Relaxed structures from a DFT study of Ru substituting for Al at the Σ5 (210)[001] symmetric tilt grain boundary in CsCl-type RuAl

They can include metastable forms and reference structures, such as a clean host or a free molecule. Learned potentials proposed many of the starting structures, and made any amorphous part.

A periodic cell (Al101Ru103), relaxed in r2SCAN with the first 36 atoms held:
204
Lattice="8.9491 0 0 0 13.3405 0 0 0 23.1187" pbc="T T T"
Al 1.492 8.792 0.239
Al 4.475 8.792 0.239
Al 7.458 8.792 0.239
Ru 0 10.866 0.193
Ru 2.983 10.866 0.193
Ru 5.966 10.866 0.193
Al 1.492 2.019 0.323
Al 4.475 2.019 0.323
Al 7.458 2.019 0.323
Ru 0 4.009 0.529
Ru 2.983 4.009 0.529
Ru 5.966 4.009 0.529
Al 1.492 5.805 1.626
Al 4.475 5.805 1.626
Al 7.458 5.805 1.626
Al 1.492 12.457 1.63
Al 4.475 12.457 1.63
Al 7.458 12.457 1.63
Ru 0 7.885 1.984
Ru 2.983 7.885 1.984
Ru 5.966 7.885 1.984
Al 1.492 3.628 21.249
Al 4.475 3.628 21.249
Al 7.458 3.628 21.249
Ru 0 8.159 21.508
Ru 2.983 8.159 21.508
Ru 5.966 8.159 21.508
Ru 0 1.497 21.608
Ru 2.983 1.497 21.608
Ru 5.966 1.497 21.608
Al 1.492 12.789 22.153
Al 4.475 12.789 22.153
Al 7.458 12.789 22.153
Ru 1.492 6.187 22.344
Ru 4.475 6.187 22.344
Ru 7.458 6.187 22.344
Ru 0 1.168 2.048
Ru 2.983 1.168 2.048
Ru 5.966 1.168 2.048
Al 1.492 3.222 2.709
Al 4.475 3.222 2.709
Al 7.458 3.222 2.709
Al 1.492 9.864 2.732
Al 4.475 9.864 2.732
Al 7.458 9.864 2.732
Ru 0 5.172 3.462
Ru 2.983 5.172 3.462
Ru 5.966 5.172 3.462
Ru 0 11.799 3.46
Ru 2.984 11.799 3.46
Ru 5.966 11.8 3.461
Al 1.492 0.498 4.088
Al 4.475 0.498 4.087
Al 7.458 0.498 4.087
Al 1.492 7.207 4.056
Al 4.475 7.207 4.056
Al 7.458 7.207 4.056
Ru 0.001 2.497 4.697
Ru 2.983 2.497 4.697
Ru 5.966 2.497 4.697
Ru 0 9.176 4.719
Ru 2.984 9.176 4.719
Ru 5.967 9.176 4.72
Al 1.492 4.47 5.439
Al 4.475 4.471 5.441
Al 7.458 4.471 5.441
Al 1.492 11.114 5.517
Al 4.476 11.114 5.519
Al 7.457 11.114 5.519
Ru 0 6.517 6.049
Ru 2.982 6.517 6.049
Ru 5.966 6.517 6.047
Ru 2.986 13.138 6.066
Ru 5.967 13.141 6.066
Ru 8.947 13.139 6.066
Al 1.492 1.827 6.685
Al 4.474 1.831 6.684
Al 7.459 1.831 6.684
Al 1.492 8.505 6.696
Al 4.475 8.504 6.697
Al 7.457 8.505 6.697
Ru 0.001 3.813 7.421
Ru 2.982 3.813 7.421
Ru 5.966 3.815 7.423
Ru 0.001 10.407 7.551
Ru 2.982 10.407 7.551
Ru 5.966 10.405 7.554
Al 1.492 5.84 7.967
Al 4.477 5.839 7.963
Al 7.455 5.839 7.963
Al 1.492 12.499 8.018
Al 4.485 12.489 8.031
Al 7.448 12.489 8.031
Ru 2.985 1.173 8.697
Ru 5.967 1.178 8.694
Ru 8.948 1.173 8.696
Ru 2.984 7.816 8.8
Ru 5.966 7.806 8.803
Ru 8.948 7.816 8.8
Al 1.491 3.108 9.423
Al 4.475 3.104 9.422
Al 7.458 3.105 9.422
Al 1.492 9.726 9.723
Al 4.476 9.731 9.709
Al 7.456 9.731 9.71
Ru 2.993 5.206 9.94
Ru 5.967 5.2 9.948
Ru 8.941 5.207 9.941
Ru 0.008 11.85 10.025
Ru 2.977 11.85 10.025
Ru 5.966 11.855 10.071
Al 1.491 0.569 10.573
Al 4.481 0.567 10.557
Al 7.453 0.568 10.557
Ru 1.492 7.172 10.781
Ru 4.471 7.167 10.785
Ru 7.46 7.168 10.785
Ru 0.014 2.499 11.593
Ru 2.968 2.499 11.59
Ru 5.966 2.441 11.715
Al 4.477 4.538 11.797
Al 7.456 4.539 11.797
Al 1.492 4.583 11.777
Al 1.492 11.424 11.92
Al 4.438 11.369 11.905
Al 7.495 11.369 11.905
Ru 0.011 9.376 12.106
Ru 2.973 9.375 12.105
Ru 5.966 9.377 12.088
Ru 1.496 0.819 13.058
Al 4.384 0.907 13.163
Al 7.547 0.906 13.162
Al 1.492 7.547 13.184
Al 4.475 7.554 13.179
Al 7.459 7.554 13.179
Ru 2.987 5.468 13.54
Ru 5.967 5.464 13.542
Ru 8.946 5.468 13.54
Ru 5.966 12.207 13.609
Ru 2.988 12.161 13.726
Ru 8.944 12.161 13.725
Al 1.492 3.477 14.241
Al 4.48 3.479 14.306
Al 7.454 3.478 14.305
Al 1.492 10.1 14.287
Al 4.506 10.105 14.283
Al 7.428 10.106 14.283
Ru 0.042 1.51 15.049
Ru 5.966 1.54 14.99
Ru 2.986 8.172 15.032
Ru 5.967 8.159 15.031
Ru 8.947 8.171 15.032
Ru 2.942 1.511 15.052
Al 1.493 6.128 15.613
Al 4.467 6.127 15.616
Al 7.466 6.127 15.615
Al 1.491 12.817 15.724
Al 4.506 12.848 15.689
Al 7.427 12.848 15.688
Ru 0.004 4.132 16.266
Ru 2.98 4.131 16.266
Ru 5.967 4.171 16.282
Ru 2.987 10.834 16.288
Ru 5.966 10.841 16.28
Ru 8.946 10.834 16.288
Al 1.492 8.86 17.016
Al 4.478 8.866 17.018
Al 7.456 8.866 17.018
Al 1.491 2.225 17.123
Al 4.503 2.226 17.097
Al 7.431 2.226 17.097
Ru 2.99 0.204 17.646
Ru 8.942 0.204 17.646
Ru 0.001 6.814 17.61
Ru 2.983 6.814 17.61
Ru 5.967 6.821 17.612
Ru 5.966 0.199 17.659
Al 1.492 4.832 18.254
Al 4.473 4.836 18.259
Al 7.461 4.836 18.259
Al 1.492 11.513 18.282
Al 4.477 11.51 18.273
Al 7.456 11.51 18.273
Ru 0.002 9.531 19.007
Ru 2.982 9.531 19.007
Ru 5.967 9.534 19.004
Ru 2.987 2.938 19.118
Ru 5.967 2.941 19.12
Ru 8.946 2.939 19.118
Al 1.492 7.506 19.526
Al 4.476 7.509 19.526
Al 7.457 7.508 19.526
Al 1.492 0.855 19.604
Al 4.474 0.856 19.608
Al 7.459 0.857 19.608
Ru 0 12.169 20.29
Ru 2.985 12.17 20.29
Ru 5.967 12.171 20.292
Ru 5.966 5.549 20.366
Ru 0.001 5.55 20.363
Ru 2.983 5.55 20.363
Al 1.492 10.256 21.025
Al 4.477 10.255 21.024
Al 7.456 10.255 21.024

A periodic cell (Al101Ru103), relaxed in r2SCAN with the first 36 atoms held:
204
Lattice="8.9491 0 0 0 13.3405 0 0 0 23.1187" pbc="T T T"
Al 1.492 8.792 0.239
Al 4.475 8.792 0.239
Al 7.458 8.792 0.239
Ru 0 10.866 0.193
Ru 2.983 10.866 0.193
Ru 5.966 10.866 0.193
Al 1.492 2.019 0.323
Al 4.475 2.019 0.323
Al 7.458 2.019 0.323
Ru 0 4.009 0.529
Ru 2.983 4.009 0.529
Ru 5.966 4.009 0.529
Al 1.492 5.805 1.626
Al 4.475 5.805 1.626
Al 7.458 5.805 1.626
Al 1.492 12.457 1.63
Al 4.475 12.457 1.63
Al 7.458 12.457 1.63
Ru 0 7.885 1.984
Ru 2.983 7.885 1.984
Ru 5.966 7.885 1.984
Al 1.492 3.628 21.249
Al 4.475 3.628 21.249
Al 7.458 3.628 21.249
Ru 0 8.159 21.508
Ru 2.983 8.159 21.508
Ru 5.966 8.159 21.508
Ru 0 1.497 21.608
Ru 2.983 1.497 21.608
Ru 5.966 1.497 21.608
Al 1.492 12.789 22.153
Al 4.475 12.789 22.153
Al 7.458 12.789 22.153
Ru 1.492 6.187 22.344
Ru 4.475 6.187 22.344
Ru 7.458 6.187 22.344
Ru 0 1.172 2.054
Ru 2.983 1.172 2.054
Ru 5.966 1.172 2.054
Al 1.492 3.223 2.714
Al 4.475 3.223 2.715
Al 7.458 3.223 2.715
Al 1.492 9.87 2.727
Al 4.475 9.87 2.726
Al 7.458 9.87 2.726
Ru 0 5.173 3.466
Ru 2.984 5.174 3.466
Ru 5.966 5.174 3.467
Ru 0 11.809 3.461
Ru 2.984 11.809 3.461
Ru 5.966 11.809 3.461
Al 1.492 0.505 4.095
Al 4.474 0.505 4.096
Al 7.458 0.505 4.096
Al 1.492 7.213 4.055
Al 4.475 7.212 4.055
Al 7.458 7.212 4.055
Ru 0.001 2.504 4.71
Ru 2.983 2.504 4.711
Ru 5.967 2.502 4.71
Ru -0.001 9.187 4.71
Ru 2.985 9.187 4.71
Ru 5.967 9.185 4.711
Al 1.492 4.474 5.453
Al 4.475 4.473 5.454
Al 7.458 4.473 5.454
Al 1.492 11.133 5.512
Al 4.478 11.132 5.513
Al 7.455 11.132 5.512
Ru 2.985 6.524 6.046
Ru 8.947 6.524 6.046
Ru 5.966 6.522 6.05
Ru 0.002 13.154 6.08
Ru 2.982 13.154 6.08
Ru 5.967 13.155 6.08
Al 1.492 1.838 6.706
Al 4.475 1.838 6.705
Al 7.458 1.837 6.705
Al 1.491 8.523 6.676
Al 4.478 8.519 6.683
Al 7.454 8.519 6.683
Ru 0 3.816 7.447
Ru 2.983 3.815 7.446
Ru 5.966 3.817 7.447
Ru 2.986 10.43 7.531
Ru 5.966 10.424 7.545
Ru 8.946 10.429 7.531
Al 1.491 5.841 7.952
Al 4.476 5.839 7.966
Al 7.457 5.839 7.966
Al 1.492 12.505 8.047
Al 4.471 12.508 8.038
Al 7.462 12.508 8.039
Ru 0 1.194 8.734
Ru 2.984 1.194 8.735
Ru 5.966 1.192 8.73
Ru 2.986 7.818 8.753
Ru 5.966 7.811 8.789
Ru 8.946 7.818 8.755
Al 1.492 3.11 9.482
Al 4.475 3.114 9.471
Al 7.458 3.114 9.471
Al 1.492 9.772 9.615
Al 4.474 9.744 9.664
Al 7.459 9.744 9.665
Ru 0.019 5.219 9.956
Ru 2.966 5.219 9.955
Ru 5.966 5.212 9.964
Ru 5.966 11.866 10.042
Ru 2.994 11.863 10.061
Ru 8.939 11.864 10.062
Al 1.492 0.572 10.594
Al 4.477 0.58 10.595
Al 7.455 0.58 10.595
Ru 1.494 7.247 10.746
Ru 4.457 7.191 10.754
Ru 7.474 7.19 10.754
Ru 0.003 2.494 11.782
Ru 2.979 2.495 11.782
Ru 5.966 2.498 11.784
Al 1.492 4.602 11.834
Al 4.457 4.572 11.811
Al 7.476 4.571 11.811
Al 1.492 11.345 11.873
Al 4.494 11.336 11.886
Al 7.439 11.335 11.886
Ru 0.015 9.333 12.059
Ru 2.97 9.332 12.055
Ru 5.966 9.333 12.089
Ru 1.491 7.464 13.089
Al 1.492 0.854 13.192
Al 4.475 0.857 13.191
Al 7.456 0.857 13.191
Al 4.476 7.498 13.162
Al 7.457 7.498 13.162
Ru 2.998 5.403 13.637
Ru 5.966 5.423 13.563
Ru 8.934 5.403 13.636
Ru 2.985 12.15 13.612
Ru 5.966 12.153 13.632
Ru 8.947 12.15 13.612
Al 1.492 3.421 14.296
Al 4.501 3.416 14.292
Al 7.432 3.416 14.293
Al 1.492 10.113 14.257
Al 4.486 10.102 14.273
Al 7.446 10.103 14.273
Ru 2.983 1.509 15.028
Ru 5.965 1.497 15.034
Ru 8.948 1.508 15.027
Ru 0.016 8.131 14.999
Ru 2.967 8.131 14.999
Ru 5.966 8.15 15.007
Al 4.5 6.119 15.65
Al 7.433 6.118 15.65
Al 1.492 6.1 15.66
Al 1.491 12.816 15.662
Al 4.464 12.815 15.667
Al 7.468 12.815 15.666
Ru 2.988 4.14 16.288
Ru 5.966 4.139 16.29
Ru 8.946 4.14 16.287
Ru 2.984 10.802 16.258
Ru 5.966 10.83 16.27
Ru 8.948 10.802 16.257
Al 1.492 8.863 17.018
Al 4.498 8.867 17.025
Al 7.434 8.867 17.025
Al 1.491 2.205 17.087
Al 4.472 2.205 17.089
Al 7.46 2.205 17.089
Ru 0 0.18 17.642
Ru 2.982 0.18 17.642
Ru 5.966 0.185 17.643
Ru 2.988 6.833 17.601
Ru 5.966 6.817 17.63
Ru 8.945 6.833 17.602
Al 1.492 4.831 18.266
Al 4.471 4.828 18.266
Al 7.462 4.829 18.265
Al 1.492 11.501 18.254
Al 4.473 11.504 18.261
Al 7.459 11.504 18.261
Ru 0 9.533 19
Ru 2.984 9.533 19
Ru 5.966 9.535 19.012
Ru 0.002 2.929 19.117
Ru 2.982 2.928 19.117
Ru 5.967 2.93 19.116
Al 1.492 7.509 19.523
Al 4.471 7.51 19.532
Al 7.462 7.51 19.532
Al 1.492 0.846 19.599
Al 4.475 0.847 19.599
Al 7.458 0.847 19.6
Ru 0.001 12.165 20.287
Ru 2.983 12.165 20.287
Ru 5.966 12.165 20.289
Ru 0.001 5.549 20.362
Ru 2.983 5.549 20.362
Ru 5.966 5.546 20.366
Al 1.492 10.252 21.02
Al 4.472 10.254 21.025
Al 7.461 10.254 21.025

A periodic cell (Al101Ru103), relaxed in r2SCAN with the first 36 atoms held:
204
Lattice="8.9491 0 0 0 13.3405 0 0 0 23.1187" pbc="T T T"
Al 1.492 8.792 0.239
Al 4.475 8.792 0.239
Al 7.458 8.792 0.239
Ru 0 10.866 0.193
Ru 2.983 10.866 0.193
Ru 5.966 10.866 0.193
Al 1.492 2.019 0.323
Al 4.475 2.019 0.323
Al 7.458 2.019 0.323
Ru 0 4.009 0.529
Ru 2.983 4.009 0.529
Ru 5.966 4.009 0.529
Al 1.492 5.805 1.626
Al 4.475 5.805 1.626
Al 7.458 5.805 1.626
Al 1.492 12.457 1.63
Al 4.475 12.457 1.63
Al 7.458 12.457 1.63
Ru 0 7.885 1.984
Ru 2.983 7.885 1.984
Ru 5.966 7.885 1.984
Al 1.492 3.628 21.249
Al 4.475 3.628 21.249
Al 7.458 3.628 21.249
Ru 0 8.159 21.508
Ru 2.983 8.159 21.508
Ru 5.966 8.159 21.508
Ru 0 1.497 21.608
Ru 2.983 1.497 21.608
Ru 5.966 1.497 21.608
Al 1.492 12.789 22.153
Al 4.475 12.789 22.153
Al 7.458 12.789 22.153
Ru 1.492 6.187 22.344
Ru 4.475 6.187 22.344
Ru 7.458 6.187 22.344
Ru 0.001 1.168 2.046
Ru 2.982 1.168 2.046
Ru 5.966 1.168 2.045
Al 1.492 3.221 2.711
Al 4.474 3.221 2.711
Al 7.458 3.221 2.711
Al 1.492 9.86 2.737
Al 4.475 9.862 2.735
Al 7.458 9.862 2.735
Ru 0 5.169 3.464
Ru 2.983 5.169 3.464
Ru 5.966 5.169 3.464
Ru 0 11.797 3.459
Ru 2.984 11.797 3.459
Ru 5.966 11.798 3.459
Al 1.492 0.496 4.088
Al 4.471 0.503 4.075
Al 7.462 0.503 4.075
Al 1.492 7.204 4.057
Al 4.475 7.204 4.055
Al 7.458 7.204 4.055
Ru 0.002 2.494 4.701
Ru 2.982 2.494 4.701
Ru 5.966 2.495 4.698
Ru 2.985 9.172 4.723
Ru 5.966 9.172 4.723
Ru 8.948 9.171 4.723
Al 1.492 4.465 5.446
Al 4.475 4.462 5.447
Al 7.458 4.462 5.447
Al 1.492 11.11 5.513
Al 4.473 11.106 5.518
Al 7.46 11.106 5.518
Ru 2.987 6.508 6.048
Ru 5.966 6.509 6.046
Ru 8.945 6.508 6.048
Ru 5.967 13.143 6.041
Ru 2.994 13.141 6.057
Ru 8.939 13.14 6.057
Al 1.492 1.82 6.694
Al 4.476 1.827 6.69
Al 7.457 1.827 6.69
Al 1.492 8.483 6.692
Al 4.482 8.499 6.705
Al 7.45 8.499 6.705
Ru 0.003 3.795 7.436
Ru 2.98 3.795 7.436
Ru 5.966 3.803 7.433
Ru 0.008 10.392 7.57
Ru 2.974 10.392 7.57
Ru 5.966 10.406 7.552
Al 1.492 5.833 7.958
Al 4.478 5.828 7.961
Al 7.455 5.828 7.961
Al 1.492 12.519 7.959
Al 4.529 12.5 7.995
Al 7.404 12.5 7.995
Ru 2.987 1.154 8.724
Ru 5.966 1.191 8.717
Ru 8.946 1.154 8.724
Ru 2.989 7.801 8.8
Ru 5.966 7.787 8.819
Ru 8.942 7.8 8.799
Al 1.492 3.082 9.461
Al 4.47 3.096 9.456
Al 7.462 3.096 9.457
Al 4.51 9.716 9.716
Al 7.423 9.717 9.715
Al 1.49 9.667 9.76
Ru 0.003 5.185 9.933
Ru 2.982 5.186 9.933
Ru 5.967 5.19 9.943
Ru 0.003 11.824 9.917
Ru 2.981 11.824 9.916
Ru 5.966 11.87 10.098
Al 1.492 0.574 10.598
Al 4.482 0.572 10.58
Al 7.451 0.571 10.58
Ru 7.483 7.15 10.797
Ru 1.49 7.152 10.784
Ru 4.449 7.15 10.798
Ru 2.99 2.503 11.772
Ru 5.966 2.489 11.767
Ru 8.942 2.503 11.771
Al 1.492 4.568 11.79
Al 4.478 4.562 11.79
Al 7.455 4.562 11.79
Al 4.364 11.395 11.901
Al 7.568 11.396 11.901
Ru 1.494 11.669 11.898
Ru 0.041 9.368 12.067
Ru 2.943 9.366 12.064
Ru 5.966 9.423 12.08
Al 1.492 0.812 13.147
Al 4.465 0.857 13.185
Al 7.466 0.857 13.185
Al 1.492 7.525 13.184
Al 4.488 7.564 13.175
Al 7.445 7.564 13.175
Ru 2.987 5.464 13.536
Ru 5.966 5.463 13.539
Ru 8.945 5.464 13.536
Ru 5.966 12.177 13.61
Ru 2.989 12.138 13.814
Ru 8.943 12.138 13.813
Al 1.492 10.049 14.237
Al 1.492 3.459 14.257
Al 4.466 3.47 14.27
Al 7.466 3.47 14.27
Al 4.513 10.104 14.278
Al 7.42 10.104 14.278
Ru 0.005 1.519 15.005
Ru 2.977 1.519 15.005
Ru 5.966 1.552 15.008
Ru 2.99 8.168 15.027
Ru 5.966 8.159 15.031
Ru 8.943 8.167 15.028
Al 1.492 6.129 15.611
Al 4.475 6.125 15.612
Al 7.458 6.125 15.612
Al 4.525 12.877 15.731
Al 7.407 12.876 15.73
Al 1.491 12.889 15.764
Ru 0.004 4.155 16.265
Ru 2.98 4.154 16.266
Ru 5.967 4.161 16.269
Ru 0.011 10.833 16.269
Ru 2.972 10.833 16.269
Ru 5.966 10.845 16.282
Al 1.492 8.853 17.02
Al 4.478 8.876 17.016
Al 7.454 8.877 17.016
Al 1.492 2.218 17.076
Al 4.475 2.224 17.075
Al 7.458 2.224 17.075
Ru 2.985 6.825 17.608
Ru 5.967 6.826 17.612
Ru 8.947 6.825 17.608
Ru 2.992 0.21 17.672
Ru 5.966 0.213 17.684
Ru 8.94 0.209 17.671
Al 1.492 4.839 18.252
Al 4.475 4.838 18.251
Al 7.458 4.838 18.251
Al 1.492 11.517 18.273
Al 4.472 11.511 18.269
Al 7.46 11.511 18.269
Ru 2.985 9.539 19.005
Ru 5.966 9.538 19.005
Ru 8.948 9.538 19.005
Ru 0.001 2.944 19.108
Ru 2.983 2.944 19.108
Ru 5.966 2.945 19.111
Al 1.492 7.511 19.525
Al 4.475 7.511 19.526
Al 7.458 7.511 19.526
Al 1.491 0.863 19.609
Al 4.472 0.868 19.619
Al 7.461 0.868 19.619
Ru 0 12.168 20.292
Ru 2.984 12.168 20.292
Ru 5.966 12.17 20.292
Ru 0 5.55 20.361
Ru 5.966 5.549 20.363
Ru 2.983 5.55 20.361
Al 1.492 10.255 21.025
Al 4.476 10.256 21.026
Al 7.457 10.256 21.026

A periodic cell (Al101Ru103, net moment 1 μB), relaxed in r2SCAN with the first 36 atoms held:
204
Lattice="8.9491 0 0 0 13.3405 0 0 0 23.1187" pbc="T T T"
Al 1.492 8.792 0.239
Al 4.475 8.792 0.239
Al 7.458 8.792 0.239
Ru 0 10.866 0.193
Ru 2.983 10.866 0.193
Ru 5.966 10.866 0.193
Al 1.492 2.019 0.323
Al 4.475 2.019 0.323
Al 7.458 2.019 0.323
Ru 0 4.009 0.529
Ru 2.983 4.009 0.529
Ru 5.966 4.009 0.529
Al 1.492 5.805 1.626
Al 4.475 5.805 1.626
Al 7.458 5.805 1.626
Al 1.492 12.457 1.63
Al 4.475 12.457 1.63
Al 7.458 12.457 1.63
Ru 0 7.885 1.984
Ru 2.983 7.885 1.984
Ru 5.966 7.885 1.984
Al 1.492 3.628 21.249
Al 4.475 3.628 21.249
Al 7.458 3.628 21.249
Ru 0 8.159 21.508
Ru 2.983 8.159 21.508
Ru 5.966 8.159 21.508
Ru 0 1.497 21.608
Ru 2.983 1.497 21.608
Ru 5.966 1.497 21.608
Al 1.492 12.789 22.153
Al 4.475 12.789 22.153
Al 7.458 12.789 22.153
Ru 1.492 6.187 22.344
Ru 4.475 6.187 22.344
Ru 7.458 6.187 22.344
Ru 0 1.168 2.054
Ru 2.983 1.168 2.054
Ru 5.966 1.168 2.053
Al 1.492 3.219 2.714
Al 4.475 3.218 2.716
Al 7.458 3.218 2.716
Al 1.492 9.861 2.739
Al 4.474 9.862 2.736
Al 7.458 9.862 2.736
Ru 0.001 5.167 3.465
Ru 2.983 5.166 3.465
Ru 5.966 5.166 3.463
Ru 0.001 11.799 3.46
Ru 2.983 11.799 3.46
Ru 5.966 11.799 3.454
Al 1.492 0.489 4.1
Al 4.476 0.49 4.1
Al 7.456 0.489 4.099
Al 1.492 7.202 4.057
Al 4.473 7.201 4.056
Al 7.46 7.201 4.056
Ru 0.001 2.486 4.707
Ru 2.982 2.485 4.707
Ru 5.966 2.488 4.708
Ru 2.985 9.174 4.724
Ru 5.966 9.167 4.716
Ru 8.947 9.174 4.724
Al 1.492 4.456 5.449
Al 4.474 4.455 5.447
Al 7.459 4.455 5.447
Al 1.492 11.111 5.516
Al 4.49 11.118 5.502
Al 7.443 11.118 5.501
Ru 5.966 6.504 6.047
Ru 2.985 6.506 6.054
Ru 8.947 6.506 6.054
Ru 2.985 13.123 6.084
Ru 5.966 13.137 6.087
Ru 8.948 13.122 6.084
Al 1.491 1.811 6.704
Al 4.466 1.811 6.7
Al 7.467 1.811 6.7
Al 1.491 8.497 6.686
Al 4.472 8.501 6.684
Al 7.46 8.501 6.684
Ru 0 3.787 7.441
Ru 2.983 3.787 7.441
Ru 5.966 3.778 7.434
Ru 5.966 10.39 7.549
Ru 0.01 10.401 7.564
Ru 2.972 10.401 7.564
Al 1.492 5.794 7.957
Al 4.487 5.783 7.955
Al 7.445 5.783 7.955
Al 1.492 12.483 8.047
Al 4.475 12.48 8.043
Al 7.458 12.48 8.043
Ru 0 1.163 8.741
Ru 2.984 1.164 8.741
Ru 5.966 1.175 8.727
Ru 2.991 7.765 8.764
Ru 5.966 7.778 8.771
Ru 8.942 7.764 8.764
Al 1.491 3.1 9.466
Al 4.464 3.1 9.464
Al 7.47 3.099 9.465
Ru 1.49 9.637 9.672
Al 4.447 9.705 9.682
Al 7.486 9.705 9.682
Ru 0.007 5.226 9.962
Ru 2.977 5.226 9.962
Ru 5.967 5.187 9.953
Ru 2.987 11.842 10.05
Ru 5.966 11.838 10.047
Ru 8.945 11.842 10.05
Al 1.492 0.551 10.606
Al 4.489 0.567 10.602
Al 7.444 0.567 10.602
Ru 4.505 7.196 10.764
Ru 7.425 7.196 10.764
Ru 1.492 7.287 10.755
Ru 0.001 2.48 11.762
Ru 2.982 2.481 11.761
Ru 5.966 2.486 11.768
Al 1.491 4.554 11.802
Al 4.469 4.559 11.797
Al 7.464 4.558 11.798
Al 1.492 11.307 11.874
Al 4.484 11.333 11.892
Al 7.448 11.333 11.892
Ru 0.006 9.33 12.088
Ru 2.978 9.329 12.087
Ru 5.966 9.337 12.124
Al 1.491 0.88 13.197
Al 4.473 0.88 13.197
Al 7.458 0.88 13.197
Al 1.492 7.513 13.198
Al 4.469 7.533 13.185
Al 7.464 7.533 13.185
Ru 5.967 5.463 13.534
Ru 0.002 5.449 13.552
Ru 2.982 5.449 13.551
Ru 0.003 12.169 13.615
Ru 2.98 12.169 13.615
Ru 5.966 12.172 13.628
Al 1.492 3.471 14.293
Al 4.481 3.476 14.289
Al 7.452 3.475 14.289
Al 1.492 10.116 14.281
Al 4.475 10.122 14.288
Al 7.458 10.123 14.289
Ru 2.983 1.541 15.029
Ru 5.966 1.54 15.028
Ru 8.948 1.54 15.029
Ru -0.001 8.171 15.027
Ru 2.985 8.171 15.027
Ru 5.966 8.172 15.027
Al 1.492 6.137 15.626
Al 4.478 6.138 15.618
Al 7.456 6.138 15.618
Al 1.492 12.846 15.66
Al 4.471 12.846 15.662
Al 7.461 12.845 15.662
Ru 2.985 4.169 16.279
Ru 5.967 4.17 16.279
Ru 8.948 4.169 16.279
Ru 0.002 10.85 16.271
Ru 2.982 10.85 16.271
Ru 5.966 10.85 16.274
Al 1.492 8.877 17.011
Al 4.475 8.879 17.012
Al 7.458 8.879 17.012
Al 1.492 2.232 17.085
Al 4.475 2.23 17.085
Al 7.457 2.23 17.085
Ru 0.001 0.208 17.642
Ru 2.983 0.208 17.642
Ru 5.966 0.206 17.641
Ru 2.985 6.832 17.614
Ru 5.967 6.832 17.613
Ru 8.948 6.833 17.614
Al 1.492 4.843 18.26
Al 4.475 4.843 18.261
Al 7.458 4.843 18.261
Al 1.492 11.522 18.262
Al 4.473 11.522 18.263
Al 7.459 11.521 18.263
Ru 0.001 9.543 18.999
Ru 2.983 9.543 19
Ru 5.967 9.544 19
Ru 0.001 2.942 19.114
Ru 2.984 2.942 19.113
Ru 5.967 2.942 19.113
Al 1.492 7.517 19.526
Al 4.475 7.518 19.527
Al 7.458 7.518 19.528
Al 1.492 0.859 19.6
Al 4.475 0.859 19.599
Al 7.458 0.859 19.599
Ru 0.001 12.172 20.287
Ru 2.983 12.172 20.287
Ru 5.967 12.172 20.287
Ru 0.001 5.552 20.363
Ru 2.983 5.552 20.364
Ru 5.966 5.553 20.363
Al 1.492 10.256 21.022
Al 4.475 10.256 21.022
Al 7.458 10.256 21.022
